Relaxed structures from a DFT study of these cases:
- Ca4Ti3O10 (P21/c)
- Ruddlesden-Popper Ca4Ti3O10; stress-free
- perovskite CaTiO3; stress-free
- rock-salt CaO; stress-free

They can include metastable forms, forms that only their symmetry keeps from distorting, and reference structures, such as a clean host or a free molecule. Many lattices were held, and may come from another functional. Learned potentials proposed many of the starting structures, and made any amorphous part.

A crystal, started in the Ruddlesden–Popper n = 3 structure (Ca4Ti3O10), loosely relaxed in PBEsol with the lattice free:
{"group": "Pc", "cell": {"a": 13.681, "b": 5.396, "c": 5.433, "beta": 101.31}, "sites": [["Ca", "2a", 0.1399, 0.2556, 0.1146], ["Ca", "2a", 0.4109, 0.2585, 0.1629], ["Ca", "2a", 0.5907, 0.2416, 0.7503], ["Ca", "2a", 0.8621, 0.2544, 0.9174], ["O", "2a", 0.0218, 0.4565, 0.8033], ["O", "2a", 0.142, 0.175, 0.5523], ["O", "2a", 0.2618, 0.46, 0.924], ["O", "2a", 0.3043, 0.0397, 0.3641], ["O", "2a", 0.426, 0.3178, 0.7334], ["O", "2a", 0.5749, 0.1844, 0.3085], ["O", "2a", 0.6984, 0.461, 0.0606], ["O", "2a", 0.7365, 0.037, 0.6567], ["O", "2a", 0.8595, 0.3186, 0.4366], ["O", "2a", 0.9805, 0.0418, 0.1984], ["Ti", "2a", 0.0013, 0.2461, 0.5157], ["Ti", "2a", 0.2859, 0.2508, 0.6348], ["Ti", "2a", 0.7155, 0.2473, 0.3377]]}

A crystal, started in the Ruddlesden–Popper n = 3 structure (Ca4Ti3O10), relaxed in PBEsol with the lattice free:
{"group": "P2_1/c", "cell": {"a": 13.694, "b": 5.368, "c": 5.437, "beta": 100.81}, "sites": [["Ca", "4e", 0.1391, 0.0061, 0.0242], ["Ca", "4e", 0.4094, 0.0085, 0.2341], ["O", "4e", 0.0225, 0.2082, 0.219], ["O", "4e", 0.1408, 0.5759, 0.0854], ["O", "4e", 0.2609, 0.2094, 0.3305], ["O", "4e", 0.3028, 0.7105, 0.431], ["O", "4e", 0.4245, 0.0667, 0.6818], ["Ti", "2c", 0, 0, 0.5], ["Ti", "4e", 0.2843, 0.0002, 0.6419]]}

A crystal, started in the Ruddlesden–Popper n = 3 structure (Ca4Ti3O10), relaxed in r2SCAN+rVV10 with the lattice free:
{"group": "P2_1/c", "cell": {"a": 13.745, "b": 5.378, "c": 5.425, "beta": 100.85}, "sites": [["Ca", "4e", 0.1393, 0.0055, 0.0273], ["Ca", "4e", 0.4097, 0.0088, 0.2298], ["O", "4e", 0.0218, 0.2082, 0.2188], ["O", "4e", 0.1407, 0.5736, 0.0846], ["O", "4e", 0.2616, 0.2104, 0.3335], ["O", "4e", 0.3014, 0.7114, 0.4309], ["O", "4e", 0.4244, 0.0626, 0.6869], ["Ti", "2c", 0, 0, 0.5], ["Ti", "4e", 0.2838, 0.5005, 0.1394]]}

A crystal, started in the Ruddlesden–Popper n = 3 structure (Ca4Ti3O10), relaxed in LDA with the lattice free:
{"group": "P2_1/c", "cell": {"a": 13.558, "b": 5.31, "c": 5.385, "beta": 100.78}, "sites": [["Ca", "4e", 0.1394, 0.0071, 0.0212], ["Ca", "4e", 0.4097, 0.008, 0.2343], ["O", "4e", 0.0233, 0.2068, 0.2182], ["O", "4e", 0.1408, 0.5784, 0.0863], ["O", "4e", 0.2601, 0.2081, 0.3295], ["O", "4e", 0.3031, 0.7094, 0.4322], ["O", "4e", 0.4248, 0.0679, 0.681], ["Ti", "2c", 0, 0, 0.5], ["Ti", "4e", 0.2841, 0.5002, 0.1393]]}
